Relaxed structures: In0.3125Ga0.6875As/In0.1875Ga0.8125As on In0.3125Ga0.6875As(001)

Each layer is strained to the substrate's lattice, and an alloy is one quasirandom cell.

Bulk In0.1875Ga0.8125As, strained in its (001) plane (In0.1875Ga0.8125As), relaxed in r2SCAN+rVV10:
{"group": "Pmm2", "cell": {"a": 8.184, "b": 8.184, "c": 11.368}, "sites": [["As", "2e", 0.2374, 0, 0.6926], ["As", "2e", 0.2482, 0, 0.1851], ["As", "2f", 0.2372, 0.5, 0.1924], ["As", "2f", 0.239, 0.5, 0.6948], ["As", "2g", 0, 0.2484, 0.4397], ["As", "2g", 0, 0.2501, 0.942], ["As", "2h", 0.5, 0.2391, 0.9304], ["As", "2h", 0.5, 0.25, 0.4223], ["Ga", "1a", 0, 0, 0.0627], ["Ga", "1a", 0, 0, 0.563], ["Ga", "1b", 0, 0.5, 0.0633], ["Ga", "1b", 0, 0.5, 0.5636], ["Ga", "1c", 0.5, 0, 0.0615], ["Ga", "4i", 0.2438, 0.248, 0.3102], ["Ga", "4i", 0.2439, 0.2481, 0.8149], ["In", "1c", 0.5, 0, 0.5623], ["In", "1d", 0.5, 0.5, 0.0624], ["In", "1d", 0.5, 0.5, 0.5624]]}

A superlattice of the two layers (48 As, 35 Ga and 13 In atoms), relaxed in r2SCAN:
96
Lattice="8.184 0 0 0 8.184 0 0 0 34.4268" pbc="T T T"
In 0.03 4.109 0.738
In 0.035 8.168 0.725
In 4.059 8.172 0.728
Ga 4.06 4.113 0.778
As 6.053 4.181 2.191
As 2.126 4.091 2.311
As 6.14 8.096 2.26
As 2.046 0.007 2.381
Ga 2.061 2.062 3.741
In 6.127 2.064 3.705
Ga 2.06 6.128 3.723
Ga 6.125 6.124 3.669
As 4.117 6.137 5.094
As 8.16 6.123 5.075
As 4.011 2.046 5.213
As 0.083 2.055 5.193
Ga 4.098 4.127 6.52
Ga 8.179 4.124 6.52
Ga 4.097 8.148 6.52
Ga 8.179 8.147 6.52
As 6.124 0.001 7.936
As 6.137 4.091 7.92
As 2.047 4.193 7.857
As 2.057 8.082 7.873
In 2.064 2.056 9.34
Ga 6.12 2.059 9.34
Ga 2.06 6.126 9.318
Ga 6.124 6.127 9.323
As 0.013 6.139 10.654
As 4.079 6.065 10.729
As 8.085 2.037 10.776
As 4.188 2.129 10.853
In 0.008 4.13 12.298
Ga 4.096 4.139 12.257
In 0.009 8.137 12.315
In 4.093 8.148 12.315
As 6.028 4.211 13.74
As 2.165 4.095 13.788
As 2.051 0.003 13.935
As 6.144 8.064 13.889
In 6.112 2.09 15.245
Ga 2.082 6.096 15.248
Ga 2.091 2.093 15.253
Ga 6.101 6.088 15.288
As 0.01 6.015 16.599
As 0.103 2.166 16.67
As 4.08 6.126 16.703
As 4.006 2.05 16.77
Ga 0.028 4.109 18.137
Ga 4.071 4.103 18.116
In 0.023 8.164 18.089
Ga 4.068 8.166 18.104
As 6.034 -0.001 19.545
As 2.071 4.11 19.54
As 6.12 4.093 19.489
As 2.15 8.166 19.596
Ga 2.099 2.056 20.919
Ga 6.085 2.057 20.9
Ga 6.085 6.127 20.903
Ga 2.099 6.126 20.952
As 8.179 2.044 22.182
As 8.173 6.139 22.195
As 4.097 2.055 22.383
As 4.103 6.129 22.395
Ga 4.096 0.002 23.791
In 8.179 0.003 23.778
Ga 4.096 4.09 23.783
In 8.179 4.088 23.776
As 2.137 0 25.271
As 6.046 0.001 25.278
As 2.15 4.092 25.253
As 6.033 4.091 25.26
Ga 2.098 2.057 26.637
Ga 6.085 2.057 26.639
Ga 2.098 6.127 26.638
Ga 6.085 6.127 26.64
As 8.181 2.122 27.938
As 8.182 6.064 27.944
As 4.094 2.04 28.084
As 4.092 6.144 28.088
Ga 4.094 4.089 29.448
Ga 8.179 4.09 29.395
Ga 4.093 0.003 29.477
In 8.177 0.004 29.466
As 2.036 4.085 30.798
As 6.143 4.091 30.818
As 2.148 0.009 30.938
As 6.029 0.004 30.959
Ga 2.075 6.095 32.221
Ga 2.077 2.091 32.257
Ga 6.1 2.092 32.274
Ga 6.099 6.096 32.264
As 0.018 6.132 33.543
As 0.004 2.053 33.578
As 4.08 2.167 33.703
As 4.061 6.022 33.669
